Relaxed structures from a DFT study of an adatom of Cu on free-standing monolayer phosphorene

They can include metastable forms and reference structures, such as a clean host or a free molecule. Learned potentials proposed many of the starting structures, and made any amorphous part.

A slab (CuP256, net moment 1 μB), relaxed in r2SCAN+rVV10:
257
Lattice="26.3023 0 0 0 36.6953 0 0 0 18" pbc="T T F"
P 0 31.601 7.429
P 1.636 34.828 7.422
P 24.666 34.828 7.422
P 0 36.304 7.385
P 1.679 30.175 7.547
P 24.623 30.175 7.547
P 4.927 34.82 7.54
P 21.375 34.82 7.54
P 3.282 36.293 7.518
P 23.02 36.293 7.517
P 1.64 2.726 7.594
P 4.922 2.711 7.609
P 8.216 2.711 7.618
P 11.506 2.712 7.623
P 14.796 2.712 7.622
P 18.086 2.711 7.618
P 21.38 2.711 7.609
P 24.662 2.726 7.594
P 0 4.195 7.63
P 3.287 4.189 7.626
P 6.569 4.177 7.639
P 9.861 4.182 7.639
P 13.151 4.182 7.641
P 16.442 4.182 7.639
P 19.734 4.177 7.639
P 23.015 4.189 7.626
P 1.647 25.626 7.633
P 4.935 25.63 7.645
P 21.367 25.63 7.646
P 24.655 25.626 7.633
P 0 27.092 7.607
P 3.291 27.096 7.622
P 6.572 27.108 7.636
P 9.862 27.113 7.644
P 13.151 27.113 7.646
P 16.441 27.113 7.645
P 19.73 27.108 7.636
P 23.011 27.096 7.622
P 4.924 30.248 7.61
P 8.214 30.234 7.615
P 11.505 30.229 7.619
P 14.797 30.229 7.619
P 18.089 30.234 7.616
P 21.378 30.248 7.611
P 3.269 31.706 7.591
P 6.573 31.71 7.603
P 9.861 31.701 7.607
P 13.151 31.698 7.609
P 16.441 31.701 7.607
P 19.729 31.709 7.604
P 23.033 31.705 7.592
P 8.222 34.814 7.58
P 11.508 34.815 7.594
P 14.794 34.815 7.594
P 18.08 34.814 7.58
P 6.579 36.287 7.564
P 9.865 36.287 7.59
P 13.151 36.286 7.598
P 16.437 36.287 7.59
P 19.724 36.287 7.564
P 1.641 7.299 7.674
P 4.928 7.297 7.678
P 8.216 7.294 7.681
P 11.506 7.294 7.681
P 14.796 7.294 7.682
P 18.087 7.294 7.681
P 21.374 7.297 7.678
P 24.661 7.299 7.674
P 0 8.77 7.692
P 3.285 8.767 7.693
P 6.573 8.766 7.695
P 9.861 8.763 7.695
P 13.151 8.763 7.695
P 16.441 8.763 7.695
P 19.729 8.766 7.695
P 23.017 8.767 7.693
P 1.643 11.881 7.717
P 4.93 11.881 7.718
P 8.218 11.88 7.72
P 11.507 11.879 7.72
P 14.796 11.879 7.72
P 18.084 11.88 7.72
P 21.372 11.881 7.718
P 24.659 11.881 7.717
P 3.286 13.35 7.725
P 6.574 13.349 7.726
P 9.863 13.348 7.727
P 13.151 13.348 7.727
P 16.44 13.348 7.727
P 19.728 13.349 7.726
P 23.016 13.35 7.725
P 0 13.351 7.724
P 1.643 16.461 7.725
P 4.931 16.461 7.726
P 8.219 16.461 7.728
P 11.507 16.462 7.729
P 14.795 16.462 7.729
P 18.083 16.461 7.728
P 21.371 16.461 7.726
P 24.659 16.461 7.725
P 0 17.93 7.718
P 3.287 17.93 7.719
P 6.575 17.93 7.721
P 9.863 17.931 7.723
P 13.151 17.931 7.723
P 16.439 17.931 7.723
P 19.728 17.93 7.721
P 23.015 17.93 7.719
P 1.644 21.043 7.69
P 4.932 21.044 7.694
P 8.22 21.047 7.697
P 11.507 21.049 7.699
P 14.795 21.049 7.699
P 18.082 21.047 7.697
P 21.37 21.044 7.694
P 24.658 21.043 7.69
P 0 22.512 7.672
P 3.287 22.513 7.676
P 6.575 22.515 7.682
P 9.863 22.518 7.685
P 13.151 22.519 7.686
P 16.44 22.518 7.685
P 19.727 22.515 7.682
P 23.015 22.513 7.676
P 8.219 25.641 7.653
P 11.507 25.643 7.657
P 14.796 25.643 7.657
P 18.083 25.641 7.654
P 0 0.459 9.543
P 0 32.415 9.521
P 1.557 33.957 9.539
P 24.745 33.957 9.539
P 3.274 0.362 9.642
P 23.028 0.362 9.642
P 4.92 34.033 9.648
P 21.382 34.033 9.648
P 6.569 0.387 9.667
P 9.86 0.398 9.688
P 13.151 0.402 9.693
P 16.443 0.398 9.687
P 19.733 0.387 9.667
P 4.913 1.841 9.687
P 21.389 1.841 9.687
P 1.669 1.872 9.692
P 8.209 1.862 9.698
P 11.504 1.869 9.705
P 14.799 1.869 9.704
P 18.093 1.862 9.697
P 24.633 1.872 9.692
P 0 4.982 9.745
P 3.283 4.977 9.737
P 6.569 4.974 9.741
P 9.86 4.976 9.741
P 13.151 4.977 9.742
P 16.442 4.976 9.741
P 19.733 4.974 9.741
P 23.02 4.977 9.737
P 1.642 24.831 9.739
P 4.93 24.829 9.746
P 21.373 24.829 9.746
P 24.66 24.831 9.739
P 0 27.938 9.693
P 3.283 27.946 9.706
P 23.02 27.946 9.706
P 6.567 27.955 9.719
P 9.858 27.955 9.728
P 13.151 27.954 9.73
P 16.444 27.955 9.728
P 19.736 27.955 9.719
P 1.637 29.411 9.669
P 4.92 29.422 9.704
P 8.212 29.424 9.711
P 11.505 29.424 9.716
P 14.798 29.424 9.717
P 18.091 29.424 9.712
P 21.382 29.422 9.704
P 24.666 29.411 9.669
P 9.855 32.535 9.693
P 13.151 32.531 9.696
P 16.447 32.534 9.693
P 3.278 32.561 9.694
P 6.558 32.552 9.687
P 19.744 32.552 9.687
P 23.024 32.561 9.694
P 8.214 34.011 9.679
P 11.505 34 9.688
P 14.797 34 9.688
P 18.088 34.011 9.679
P 4.926 6.446 9.76
P 8.214 6.444 9.761
P 11.505 6.446 9.762
P 14.797 6.446 9.762
P 18.088 6.444 9.761
P 21.376 6.446 9.76
P 1.643 6.45 9.761
P 24.659 6.45 9.761
P 0 9.573 9.795
P 3.285 9.572 9.794
P 6.573 9.571 9.793
P 9.861 9.57 9.793
P 13.151 9.57 9.793
P 16.441 9.57 9.793
P 19.73 9.571 9.793
P 23.017 9.572 9.794
P 1.643 11.043 9.805
P 4.929 11.042 9.804
P 8.218 11.041 9.805
P 11.506 11.039 9.804
P 14.796 11.039 9.805
P 18.085 11.041 9.805
P 21.373 11.042 9.805
P 24.659 11.043 9.805
P 0 14.17 9.82
P 3.286 14.17 9.819
P 6.574 14.169 9.819
P 9.863 14.169 9.819
P 13.151 14.168 9.819
P 16.44 14.169 9.819
P 19.728 14.169 9.819
P 23.016 14.17 9.819
P 1.643 15.641 9.819
P 4.93 15.64 9.819
P 8.218 15.639 9.82
P 11.507 15.639 9.82
P 14.795 15.639 9.82
P 18.084 15.639 9.82
P 21.372 15.64 9.82
P 24.659 15.641 9.819
P 0 18.769 9.805
P 3.286 18.769 9.805
P 6.574 18.769 9.806
P 9.863 18.769 9.807
P 13.151 18.77 9.807
P 16.439 18.769 9.807
P 19.728 18.769 9.806
P 23.016 18.769 9.805
P 1.643 20.239 9.792
P 4.93 20.239 9.793
P 8.219 20.239 9.794
P 11.507 20.24 9.796
P 14.795 20.24 9.796
P 18.084 20.239 9.795
P 21.372 20.239 9.793
P 24.659 20.239 9.792
P 0 23.36 9.756
P 3.285 23.361 9.758
P 6.574 23.36 9.764
P 9.862 23.365 9.767
P 13.151 23.366 9.768
P 16.441 23.365 9.767
P 19.728 23.36 9.765
P 23.017 23.361 9.759
P 8.216 24.833 9.751
P 11.506 24.835 9.753
P 14.796 24.835 9.754
P 18.086 24.833 9.751
Cu 0 35.251 10.615

A slab (CuP144, charge -1), relaxed in rev-vdW-DF2:
145
Lattice="19.8523 0 0 0 27.2467 0 0 0 18" pbc="T T F"
P 1.721 25.33 7.175
P 18.132 25.33 7.174
P 0 22.242 7.337
P 1.686 20.779 7.411
P 18.166 20.779 7.411
P 6.614 22.305 7.447
P 13.238 22.305 7.448
P 6.616 13.224 7.548
P 9.926 13.228 7.547
P 13.236 13.224 7.548
P 1.658 16.262 7.502
P 4.966 16.262 7.512
P 8.274 16.261 7.514
P 11.578 16.261 7.514
P 14.886 16.262 7.512
P 18.194 16.262 7.502
P 0 17.752 7.48
P 3.313 17.756 7.489
P 6.62 17.755 7.496
P 9.926 17.756 7.493
P 13.232 17.755 7.495
P 16.539 17.756 7.489
P 4.976 20.792 7.454
P 8.27 20.813 7.467
P 11.582 20.813 7.467
P 14.876 20.792 7.454
P 3.326 22.294 7.464
P 9.926 22.303 7.455
P 16.526 22.294 7.464
P 4.934 25.428 7.476
P 8.269 25.38 7.472
P 11.583 25.38 7.472
P 14.919 25.428 7.476
P 0 26.699 7.484
P 3.268 26.916 7.478
P 6.619 26.88 7.516
P 9.926 26.874 7.504
P 13.233 26.88 7.516
P 16.584 26.916 7.478
P 4.949 2.66 7.608
P 8.265 2.67 7.584
P 11.587 2.67 7.584
P 14.903 2.66 7.608
P 6.603 4.154 7.608
P 9.926 4.156 7.597
P 13.249 4.154 7.608
P 1.655 7.182 7.633
P 4.967 7.207 7.583
P 8.27 7.207 7.581
P 11.583 7.207 7.581
P 14.886 7.207 7.583
P 18.197 7.182 7.633
P 0 8.672 7.62
P 3.3 8.686 7.603
P 6.62 8.706 7.579
P 9.926 8.696 7.582
P 13.233 8.706 7.578
P 16.552 8.686 7.602
P 1.653 11.724 7.565
P 4.962 11.729 7.561
P 8.273 11.733 7.558
P 11.58 11.733 7.558
P 14.89 11.729 7.561
P 18.2 11.724 7.564
P 0 13.218 7.551
P 3.305 13.219 7.55
P 16.547 13.219 7.55
P 1.607 2.662 7.736
P 18.245 2.662 7.736
P 3.289 4.144 7.653
P 16.564 4.144 7.653
P 0 4.192 7.66
P 1.603 24.633 9.297
P 18.249 24.633 9.297
P 0 23.107 9.398
P 9.926 0.361 9.645
P 1.654 15.518 9.639
P 4.963 15.514 9.646
P 8.273 15.512 9.649
P 11.58 15.512 9.649
P 14.889 15.514 9.646
P 18.198 15.518 9.639
P 0 18.564 9.589
P 3.306 18.567 9.601
P 6.618 18.554 9.611
P 9.926 18.56 9.608
P 13.234 18.554 9.611
P 16.547 18.567 9.601
P 8.27 20.05 9.597
P 11.583 20.05 9.598
P 1.649 20.061 9.552
P 4.968 20.053 9.587
P 14.885 20.053 9.587
P 18.203 20.061 9.552
P 3.288 23.092 9.579
P 6.598 23.098 9.566
P 9.926 23.083 9.574
P 13.254 23.098 9.567
P 16.565 23.092 9.58
P 4.939 24.583 9.579
P 8.268 24.572 9.581
P 11.584 24.572 9.581
P 14.914 24.584 9.579
P 6.62 0.341 9.655
P 13.232 0.341 9.655
P 3.212 0.399 9.675
P 16.641 0.399 9.675
P 4.951 1.805 9.7
P 8.266 1.847 9.69
P 11.586 1.847 9.69
P 14.901 1.805 9.7
P 6.615 4.944 9.726
P 9.926 4.94 9.716
P 13.237 4.944 9.726
P 4.972 6.449 9.709
P 8.272 6.432 9.708
P 11.58 6.432 9.708
P 14.881 6.449 9.709
P 0 9.483 9.734
P 3.312 9.482 9.722
P 6.619 9.484 9.703
P 9.926 9.483 9.703
P 13.233 9.483 9.703
P 16.54 9.482 9.721
P 1.656 10.974 9.701
P 4.965 10.977 9.694
P 8.273 10.977 9.69
P 11.58 10.977 9.69
P 14.887 10.977 9.694
P 18.196 10.974 9.701
P 0 14.025 9.666
P 3.307 14.023 9.666
P 6.617 14.02 9.665
P 9.926 14.018 9.667
P 13.235 14.02 9.665
P 16.546 14.023 9.666
P 3.332 4.943 9.776
P 16.521 4.944 9.776
P 0 4.955 9.783
P 1.675 6.439 9.773
P 18.178 6.439 9.773
Cu -0.001 26.459 9.775
P 1.788 2.135 9.927
P 18.064 2.135 9.927
P 0 1.178 10.826

A slab (CuP256, charge -1), relaxed in r2SCAN+rVV10:
257
Lattice="26.3023 0 0 0 36.6953 0 0 0 18" pbc="T T F"
P 1.712 34.771 7.208
P 24.589 34.771 7.209
P 0 31.62 7.395
P 0 27.088 7.543
P 3.292 27.091 7.55
P 1.674 30.18 7.474
P 4.942 30.198 7.513
P 8.217 30.218 7.523
P 11.507 30.215 7.522
P 14.795 30.215 7.523
P 18.085 30.217 7.524
P 21.36 30.197 7.514
P 24.628 30.18 7.475
P 3.301 31.674 7.515
P 6.571 31.685 7.501
P 9.863 31.685 7.512
P 13.151 31.685 7.512
P 16.44 31.684 7.511
P 19.731 31.685 7.501
P 23.001 31.673 7.515
P 8.215 34.823 7.506
P 11.505 34.824 7.52
P 14.797 34.824 7.521
P 18.088 34.823 7.507
P 4.904 34.872 7.502
P 21.398 34.872 7.503
P 0 36.126 7.503
P 3.249 36.335 7.499
P 6.578 36.304 7.537
P 9.86 36.293 7.533
P 13.151 36.291 7.536
P 16.443 36.293 7.533
P 19.724 36.304 7.538
P 23.053 36.335 7.501
P 4.911 2.711 7.64
P 8.204 2.72 7.602
P 11.502 2.722 7.58
P 14.8 2.722 7.58
P 18.098 2.72 7.603
P 21.392 2.71 7.641
P 6.553 4.181 7.635
P 9.852 4.187 7.607
P 13.151 4.189 7.598
P 16.451 4.187 7.608
P 19.75 4.181 7.636
P 4.933 7.305 7.638
P 8.215 7.304 7.626
P 11.506 7.302 7.621
P 14.797 7.302 7.621
P 18.088 7.304 7.626
P 21.37 7.305 7.639
P 6.575 8.779 7.635
P 9.862 8.77 7.631
P 13.151 8.77 7.628
P 16.441 8.77 7.631
P 19.728 8.779 7.636
P 4.93 11.88 7.644
P 8.219 11.884 7.636
P 11.507 11.885 7.632
P 14.796 11.885 7.632
P 18.083 11.884 7.637
P 21.373 11.88 7.644
P 3.284 13.348 7.649
P 23.018 13.348 7.65
P 6.573 13.351 7.641
P 9.863 13.354 7.635
P 13.151 13.354 7.634
P 16.44 13.355 7.636
P 19.73 13.351 7.642
P 1.643 16.46 7.638
P 4.93 16.462 7.635
P 8.218 16.463 7.631
P 11.507 16.464 7.629
P 14.796 16.464 7.629
P 18.084 16.463 7.632
P 21.372 16.462 7.636
P 24.659 16.46 7.639
P 0 17.931 7.634
P 3.286 17.931 7.632
P 6.573 17.932 7.629
P 9.862 17.933 7.626
P 13.151 17.933 7.625
P 16.44 17.933 7.626
P 19.729 17.932 7.629
P 23.016 17.931 7.633
P 1.644 21.042 7.613
P 4.931 21.042 7.613
P 8.219 21.042 7.611
P 11.507 21.042 7.609
P 14.795 21.042 7.609
P 18.084 21.042 7.612
P 21.371 21.042 7.613
P 24.658 21.042 7.614
P 0 22.512 7.6
P 3.288 22.512 7.6
P 6.575 22.512 7.6
P 9.863 22.511 7.598
P 13.151 22.511 7.597
P 16.439 22.511 7.599
P 19.727 22.512 7.601
P 23.015 22.512 7.601
P 1.647 25.621 7.565
P 4.935 25.621 7.572
P 8.221 25.621 7.571
P 11.507 25.624 7.57
P 14.795 25.623 7.571
P 18.081 25.62 7.572
P 21.368 25.621 7.572
P 24.655 25.621 7.566
P 6.578 27.091 7.554
P 9.863 27.092 7.552
P 13.151 27.093 7.553
P 16.44 27.092 7.552
P 19.724 27.091 7.554
P 23.01 27.091 7.55
P 0 4.215 7.711
P 3.262 4.173 7.685
P 23.04 4.172 7.685
P 1.643 7.286 7.685
P 24.66 7.286 7.685
P 0 8.756 7.678
P 3.28 8.764 7.661
P 23.023 8.764 7.662
P 1.642 11.876 7.652
P 24.66 11.876 7.653
P 0 13.347 7.653
P 1.597 2.709 7.776
P 24.705 2.709 7.776
P 1.59 34.052 9.306
P 24.712 34.051 9.307
P 0 32.544 9.415
P 6.579 0.371 9.641
P 9.862 0.394 9.635
P 13.151 0.398 9.634
P 16.44 0.394 9.634
P 19.723 0.37 9.642
P 0 27.944 9.617
P 3.286 27.947 9.627
P 6.577 27.936 9.635
P 9.862 27.941 9.632
P 13.151 27.94 9.633
P 16.44 27.941 9.632
P 19.725 27.936 9.636
P 23.016 27.947 9.627
P 1.64 29.418 9.583
P 4.936 29.411 9.613
P 8.217 29.409 9.62
P 11.507 29.409 9.618
P 14.795 29.409 9.619
P 18.085 29.409 9.621
P 21.366 29.411 9.614
P 24.662 29.418 9.584
P 3.262 32.536 9.589
P 6.552 32.533 9.581
P 9.856 32.517 9.596
P 13.151 32.516 9.598
P 16.446 32.517 9.595
P 19.75 32.533 9.581
P 23.04 32.536 9.589
P 4.907 33.999 9.577
P 8.21 33.984 9.587
P 11.504 33.983 9.603
P 14.798 33.983 9.604
P 18.092 33.984 9.588
P 21.395 33.998 9.577
P 3.198 0.416 9.665
P 23.105 0.416 9.667
P 4.917 1.808 9.696
P 21.385 1.808 9.697
P 8.211 1.856 9.674
P 11.505 1.864 9.654
P 14.797 1.864 9.654
P 18.091 1.855 9.675
P 6.574 5.004 9.724
P 9.863 4.998 9.701
P 13.151 4.994 9.694
P 16.44 4.998 9.702
P 19.729 5.004 9.725
P 4.94 6.486 9.726
P 8.222 6.469 9.712
P 11.508 6.465 9.705
P 14.794 6.465 9.705
P 18.081 6.469 9.713
P 21.363 6.486 9.727
P 6.58 9.592 9.73
P 9.865 9.59 9.723
P 13.151 9.589 9.719
P 16.437 9.59 9.723
P 19.723 9.592 9.731
P 1.647 11.061 9.748
P 4.935 11.062 9.736
P 8.223 11.062 9.726
P 11.508 11.059 9.721
P 14.794 11.059 9.721
P 18.079 11.062 9.727
P 21.367 11.062 9.736
P 24.656 11.061 9.748
P 0 14.176 9.742
P 3.288 14.176 9.738
P 6.576 14.176 9.731
P 9.864 14.177 9.726
P 13.151 14.177 9.724
P 16.438 14.177 9.726
P 19.726 14.176 9.732
P 23.014 14.176 9.739
P 1.644 15.646 9.733
P 4.932 15.646 9.729
P 8.22 15.647 9.724
P 11.508 15.648 9.722
P 14.795 15.648 9.722
P 18.083 15.647 9.725
P 21.37 15.646 9.729
P 24.658 15.646 9.733
P 0 18.765 9.72
P 3.288 18.764 9.719
P 6.575 18.764 9.716
P 9.863 18.763 9.713
P 13.151 18.763 9.712
P 16.439 18.763 9.714
P 19.727 18.764 9.717
P 23.015 18.764 9.72
P 1.644 20.235 9.71
P 4.932 20.234 9.709
P 8.22 20.234 9.707
P 11.507 20.233 9.705
P 14.795 20.233 9.705
P 18.083 20.233 9.708
P 21.371 20.234 9.71
P 24.659 20.235 9.71
P 16.438 23.35 9.683
P 0 23.356 9.682
P 3.287 23.354 9.683
P 6.576 23.351 9.684
P 9.864 23.35 9.682
P 13.151 23.351 9.681
P 19.726 23.351 9.684
P 23.015 23.354 9.684
P 1.644 24.826 9.666
P 4.933 24.823 9.671
P 8.221 24.821 9.67
P 11.507 24.821 9.669
P 14.795 24.821 9.669
P 18.081 24.82 9.671
P 21.369 24.822 9.672
P 24.658 24.826 9.666
P 0 5.03 9.8
P 3.306 5.01 9.773
P 22.997 5.01 9.774
P 1.664 6.488 9.787
P 24.639 6.488 9.788
P 0 9.593 9.764
P 3.292 9.592 9.751
P 23.01 9.592 9.752
Cu 0 35.862 9.771
P 1.775 2.108 9.931
P 24.528 2.108 9.931
P 0 1.134 10.792
